Relaxed structures: amorphous Ti85Ta15 oxide

A learned potential made each cell by melting and quenching, and DFT then relaxed it at 0 K.

A cell of the glass, with its volume free (O69Ta6Ti27), relaxed in r2SCAN+rVV10:
102
Lattice="10.5054 0 0 0 10.5054 0 0 0 10.5054" pbc="T T T"
O 2.75 1.12 0.194
Ta 3.093 9.692 0.298
O 7.819 3.18 0.441
Ti 1.238 5.275 0.357
O 0.451 6.905 0.595
O 4.921 10.058 0.614
O 7.345 0.479 0.812
Ti 9.715 2.946 0.897
O 5.779 4.623 0.877
Ti 4.172 5.662 0.918
O 3.468 3.781 1.058
O 7.495 7.022 1.071
O 3.12 7.983 1.148
Ti 0.043 8.493 1.341
O 1.435 9.865 1.546
O 10.266 1.457 1.728
O 0.668 3.983 1.808
Ti 6.973 3.817 1.974
O 2.414 5.669 1.973
Ti 6.605 0.263 2.397
O 6.118 2.305 2.503
O 4.686 6.485 2.534
O 9.185 8.493 2.583
Ti 1.183 0.878 2.751
O 2.534 2.046 2.797
O 8.798 3.43 2.75
Ti 2.487 3.854 2.79
Ta 7.592 7.304 2.927
Ti 2.871 7.417 2.876
O 6.462 8.903 2.962
O 1.035 7.755 3.099
O 6.832 5.461 3.248
O 9.339 6.147 3.211
O 8.02 0.587 3.47
O 3.608 8.86 3.593
O 5.095 0.456 3.681
O 4.289 3.918 3.808
Ti 10.072 4.622 3.903
O 0.028 1.808 4.222
Ti 5.051 5.645 4.246
Ti 8.638 2.08 4.276
Ti 5.13 2.25 4.302
O 1.437 4.363 4.262
O 1.679 0.063 4.354
Ti 10.268 7.641 4.414
O 3.241 6.257 4.574
Ta 5.024 9.269 4.766
O 5.685 7.423 4.94
O 8.216 7.791 4.867
O 6.785 2.66 5.004
O 10.003 9.48 5.081
O 9.01 3.815 5.188
O 0.037 5.993 5.277
Ta 0.482 0.543 5.732
O 1.409 7.852 5.708
O 6.596 9.962 5.688
O 4.215 1.67 5.762
O 6.032 5.167 5.773
Ti 1.91 5.829 5.804
O 8.851 1.138 5.956
Ti 8.32 9.649 5.985
O 3.953 9.321 6.291
Ti 7.365 3.957 6.393
Ti 6.984 6.956 6.436
O 2.667 4.354 6.621
O 8.186 5.67 6.877
O 1.886 10.447 6.948
O 0.513 2.143 7.018
Ti 3.698 0.696 7.196
Ti 2.185 8.482 7.244
O 3.034 6.792 7.313
O 8.139 8.375 7.258
O 9.798 10.267 7.562
O 6.324 3.239 7.673
O 8.756 3.436 7.836
Ti 1.609 3.506 7.795
O 0.433 5.023 7.758
O 5.869 6.944 7.86
Ta 9.314 1.642 8.156
O 3.046 2.124 8.177
O 0.674 8.082 8.209
O 5.049 0.197 8.262
Ti 9.298 5.201 8.587
O 7.625 1.013 8.678
Ti 4.204 6.182 8.659
Ti 9.594 8.654 8.707
O 4.577 4.449 9.064
O 2.94 9.153 9.065
O 8.919 6.962 9.16
O 7.332 5.19 9.339
Ti 6.281 3.63 9.464
O 6.998 8.886 9.527
O 1.835 3.716 9.623
Ta 6.281 0.099 9.725
O 10.1 1.979 9.753
Ti 7.01 7.008 9.817
Ti 3.438 2.617 10.043
O 2.815 6.023 9.991
O 5.317 2.102 10.057
O 9.984 4.613 10.234
O 5.123 6.844 10.199
O 9.824 9.303 10.375
